Relaxed structures: TaV3Te8

In TaV3Te8, one Te atom in 24 (site 4 of 4) was replaced by As, Se or Sb. All runs used one cell of 36 atoms, in which the atoms and the lattice relaxed.

TaV3Te8 (P-6m2), spin-polarized, relaxed in r2SCAN+D3(BJ):
{"group": "P-6m2", "cell": {"a": 3.656, "c": 26.931}, "sites": [["Ta", "1a", 0, 0, 0], ["Te", "2g", 0, 0, 0.4368], ["Te", "2h", "1/3", "2/3", 0.189], ["Te", "2h", "1/3", "2/3", 0.3153], ["Te", "2i", "2/3", "1/3", 0.0676], ["V", "1f", "2/3", "1/3", 0.5], ["V", "2g", 0, 0, 0.2519]]}

As substituting for Te (site 4 of 4) in TaV3Te8 (P-6m2), 1 in 24, spin-polarized, relaxed in r2SCAN+D3(BJ):
{"group": "P31m", "cell": {"a": 6.335, "c": 27.067}, "sites": [["As", "1a", 0, 0, 0.7085], ["Ta", "3c", 0, 0.6654, 0.9991], ["Te", "1a", 0, 0, 0.188], ["Te", "1a", 0, 0, 0.3139], ["Te", "1a", 0, 0, 0.8052], ["Te", "2b", "1/3", "2/3", 0.1879], ["Te", "2b", "1/3", "2/3", 0.314], ["Te", "2b", "1/3", "2/3", 0.6826], ["Te", "2b", "1/3", "2/3", 0.813], ["Te", "3c", 0, 0.3313, 0.9316], ["Te", "3c", 0, 0.333, 0.0661], ["Te", "3c", 0, 0.6671, 0.4372], ["Te", "3c", 0, 0.6696, 0.5635], ["V", "3c", 0, 0.3343, 0.5003], ["V", "3c", 0, 0.6398, 0.7479], ["V", "3c", 0, 0.6663, 0.2507]]}

As substituting for Te (site 4 of 4) in TaV3Te8 (P-6m2), 1 in 24, spin-polarized, relaxed in rVV10:
{"group": "P31m", "cell": {"a": 6.394, "c": 27.218}, "sites": [["As", "1a", 0, 0, 0.7089], ["Ta", "3c", 0, 0.6635, 0.999], ["Te", "1a", 0, 0, 0.1867], ["Te", "1a", 0, 0, 0.314], ["Te", "1a", 0, 0, 0.8078], ["Te", "2b", "1/3", "2/3", 0.1866], ["Te", "2b", "1/3", "2/3", 0.3141], ["Te", "2b", "1/3", "2/3", 0.6828], ["Te", "2b", "1/3", "2/3", 0.8139], ["Te", "3c", 0, 0.3308, 0.9307], ["Te", "3c", 0, 0.3324, 0.0669], ["Te", "3c", 0, 0.6671, 0.4364], ["Te", "3c", 0, 0.6697, 0.5642], ["V", "3c", 0, 0.3343, 0.5002], ["V", "3c", 0, 0.6396, 0.7485], ["V", "3c", 0, 0.6664, 0.25]]}

Se substituting for Te (site 4 of 4) in TaV3Te8 (P-6m2), 1 in 24, spin-polarized, relaxed in r2SCAN+D3(BJ):
{"group": "P31m", "cell": {"a": 6.313, "c": 26.907}, "sites": [["Se", "1a", 0, 0, 0.3097], ["Ta", "3c", 0, 0.3331, 0.0008], ["Te", "1a", 0, 0, 0.1878], ["Te", "1a", 0, 0, 0.6841], ["Te", "1a", 0, 0, 0.8108], ["Te", "2b", "1/3", "2/3", 0.1924], ["Te", "2b", "1/3", "2/3", 0.3171], ["Te", "2b", "1/3", "2/3", 0.6841], ["Te", "2b", "1/3", "2/3", 0.8109], ["Te", "3c", 0, 0.3325, 0.4349], ["Te", "3c", 0, 0.3332, 0.5617], ["Te", "3c", 0, 0.6661, 0.0685], ["Te", "3c", 0, 0.6666, 0.933], ["V", "3c", 0, 0.3218, 0.2547], ["V", "3c", 0, 0.3334, 0.7477], ["V", "3c", 0, 0.6664, 0.4983]]}

Se substituting for Te (site 4 of 4) in TaV3Te8 (P-6m2), 1 in 24, spin-polarized, relaxed in rVV10:
{"group": "P31m", "cell": {"a": 6.382, "c": 27.179}, "sites": [["Se", "1a", 0, 0, 0.3094], ["Ta", "3c", 0, 0.3325, 0.0005], ["Te", "1a", 0, 0, 0.1864], ["Te", "1a", 0, 0, 0.6845], ["Te", "1a", 0, 0, 0.8121], ["Te", "2b", "1/3", "2/3", 0.1909], ["Te", "2b", "1/3", "2/3", 0.3168], ["Te", "2b", "1/3", "2/3", 0.6845], ["Te", "2b", "1/3", "2/3", 0.8122], ["Te", "3c", 0, 0.332, 0.4346], ["Te", "3c", 0, 0.333, 0.5626], ["Te", "3c", 0, 0.6659, 0.0688], ["Te", "3c", 0, 0.6664, 0.9322], ["V", "3c", 0, 0.3215, 0.2537], ["V", "3c", 0, 0.3334, 0.7487], ["V", "3c", 0, 0.6659, 0.4986]]}

Sb substituting for Te (site 4 of 4) in TaV3Te8 (P-6m2), 1 in 24, spin-polarized, relaxed in r2SCAN+D3(BJ):
{"group": "P31m", "cell": {"a": 6.337, "c": 27.013}, "sites": [["Sb", "1a", 0, 0, 0.3072], ["Ta", "3c", 0, 0.3346, 0.0002], ["Te", "1a", 0, 0, 0.2007], ["Te", "1a", 0, 0, 0.685], ["Te", "1a", 0, 0, 0.8112], ["Te", "2b", "1/3", "2/3", 0.1858], ["Te", "2b", "1/3", "2/3", 0.3184], ["Te", "2b", "1/3", "2/3", 0.685], ["Te", "2b", "1/3", "2/3", 0.8112], ["Te", "3c", 0, 0.3298, 0.4359], ["Te", "3c", 0, 0.3331, 0.5621], ["Te", "3c", 0, 0.6671, 0.933], ["Te", "3c", 0, 0.6688, 0.0677], ["V", "3c", 0, 0.3336, 0.7483], ["V", "3c", 0, 0.3721, 0.2521], ["V", "3c", 0, 0.666, 0.499]]}

Sb substituting for Te (site 4 of 4) in TaV3Te8 (P-6m2), 1 in 24, spin-polarized, relaxed in rVV10:
{"group": "P31m", "cell": {"a": 6.415, "c": 27.118}, "sites": [["Sb", "1a", 0, 0, 0.308], ["Ta", "3c", 0, 0.3364, 0.0005], ["Te", "1a", 0, 0, 0.1974], ["Te", "1a", 0, 0, 0.6851], ["Te", "1a", 0, 0, 0.8126], ["Te", "2b", "1/3", "2/3", 0.1848], ["Te", "2b", "1/3", "2/3", 0.3175], ["Te", "2b", "1/3", "2/3", 0.685], ["Te", "2b", "1/3", "2/3", 0.8126], ["Te", "3c", 0, 0.3296, 0.4351], ["Te", "3c", 0, 0.3331, 0.5628], ["Te", "3c", 0, 0.6677, 0.9325], ["Te", "3c", 0, 0.6696, 0.0689], ["V", "3c", 0, 0.3336, 0.7492], ["V", "3c", 0, 0.366, 0.251], ["V", "3c", 0, 0.6659, 0.499]]}
